Relaxed structures: LaOBr on GeH

In the stack, the two sheets are strained by up to about 3% to share a cell.

The stack (Br26Ge30H30La26O26), relaxed in r2SCAN+rVV10:
138
Lattice="14.5035 0 0 -0.2757 14.5008 0 0 0 26.2819" pbc="T T F"
H 14.5 0.006 7.003
H 10.619 0.97 7.004
H 6.728 1.939 7.004
H 2.843 2.905 7.007
H 13.464 3.869 7.008
H 9.573 4.837 7.008
H 5.688 5.803 7.009
H 1.804 6.768 7.008
H 12.417 7.735 7.006
H 8.532 8.704 7.006
H 4.649 9.667 7.005
H 0.759 10.635 7.001
H 11.377 11.605 7.003
H 7.497 12.569 7.002
H 3.605 13.538 7
Ge 14.498 0.004 8.54
Ge 10.617 0.969 8.541
Ge 6.725 1.939 8.542
Ge 2.841 2.904 8.545
Ge 13.462 3.869 8.546
Ge 9.571 4.84 8.547
Ge 5.686 5.806 8.547
Ge 1.803 6.77 8.547
Ge 12.415 7.741 8.544
Ge 8.531 8.707 8.544
Ge 4.648 9.671 8.543
Ge 0.756 10.641 8.539
Ge 11.376 11.607 8.54
Ge 7.494 12.57 8.539
Ge 3.602 13.54 8.537
Ge 8.382 0.317 9.268
Ge 4.49 1.283 9.271
Ge 0.609 2.248 9.277
Ge 11.227 3.216 9.276
Ge 7.335 4.185 9.277
Ge 3.454 5.149 9.279
Ge 14.07 6.118 9.278
Ge 10.178 7.088 9.277
Ge 6.298 8.052 9.278
Ge 2.411 9.021 9.272
Ge 13.023 9.988 9.27
Ge 9.144 10.952 9.275
Ge 5.258 11.921 9.265
Ge 1.367 12.885 9.266
Ge 11.991 13.85 9.275
H 8.386 0.321 10.803
H 4.492 1.279 10.807
H 0.608 2.251 10.817
H 11.229 3.219 10.814
H 7.336 4.184 10.816
H 3.451 5.152 10.82
H 14.067 6.122 10.817
H 10.176 7.088 10.815
H 6.295 8.054 10.818
H 2.406 9.028 10.809
H 13.018 9.986 10.806
H 9.141 10.955 10.814
H 5.257 11.927 10.799
H 1.364 12.881 10.8
H 11.989 13.853 10.813
Br 13.116 1.287 13.531
Br 9.72 3.518 13.539
Br 0.784 4.629 13.535
Br 6.338 5.749 13.536
Br 11.903 6.862 13.536
Br 2.956 7.968 13.55
Br 8.508 9.09 13.531
Br 10.674 12.439 13.533
Br 7.548 0.168 13.559
Br 4.169 2.412 13.551
Br 14.08 10.213 13.552
Br 5.114 11.313 13.567
Br 1.736 13.566 13.562
La 10.341 0.728 15.175
La 1.393 1.844 15.175
La 6.95 2.96 15.176
La 12.508 4.074 15.174
La 3.561 5.19 15.173
La 9.117 6.305 15.173
La 0.172 7.419 15.174
La 5.73 8.534 15.174
La 11.285 9.651 15.174
La 2.339 10.766 15.178
La 7.898 11.881 15.176
La 13.453 12.998 15.176
La 4.507 14.115 15.18
O 0.309 0.169 16.426
O 3.088 0.729 16.415
O 5.867 1.287 16.428
O 8.647 1.843 16.412
O 11.424 2.4 16.425
O 14.202 2.957 16.412
O 2.476 3.516 16.427
O 5.256 4.074 16.412
O 8.035 4.633 16.426
O 10.814 5.19 16.41
O 13.592 5.747 16.425
O 1.865 6.305 16.412
O 4.647 6.863 16.426
O 7.425 7.419 16.412
O 10.201 7.978 16.424
O 12.981 8.536 16.411
O 1.257 9.091 16.427
O 4.034 9.65 16.413
O 6.815 10.207 16.426
O 9.592 10.766 16.411
O 12.368 11.323 16.424
O 0.645 11.882 16.412
O 3.424 12.441 16.428
O 6.204 12.998 16.414
O 8.982 13.556 16.425
O 11.76 14.112 16.411
La 7.562 0.171 17.663
La 13.12 1.285 17.664
La 4.172 2.402 17.664
La 9.73 3.516 17.662
La 0.784 4.632 17.662
La 6.34 5.747 17.662
La 11.897 6.863 17.662
La 2.951 7.978 17.662
La 8.507 9.093 17.664
La 14.065 10.209 17.662
La 5.119 11.324 17.661
La 10.675 12.44 17.663
La 1.729 13.556 17.663
Br 10.34 0.728 19.295
Br 1.393 1.843 19.296
Br 6.952 2.958 19.294
Br 12.507 4.072 19.295
Br 3.562 5.19 19.296
Br 9.118 6.305 19.295
Br 0.172 7.42 19.296
Br 5.73 8.536 19.295
Br 11.287 9.651 19.295
Br 2.338 10.767 19.296
Br 7.897 11.883 19.296
Br 13.454 12.998 19.294
Br 4.508 14.113 19.296
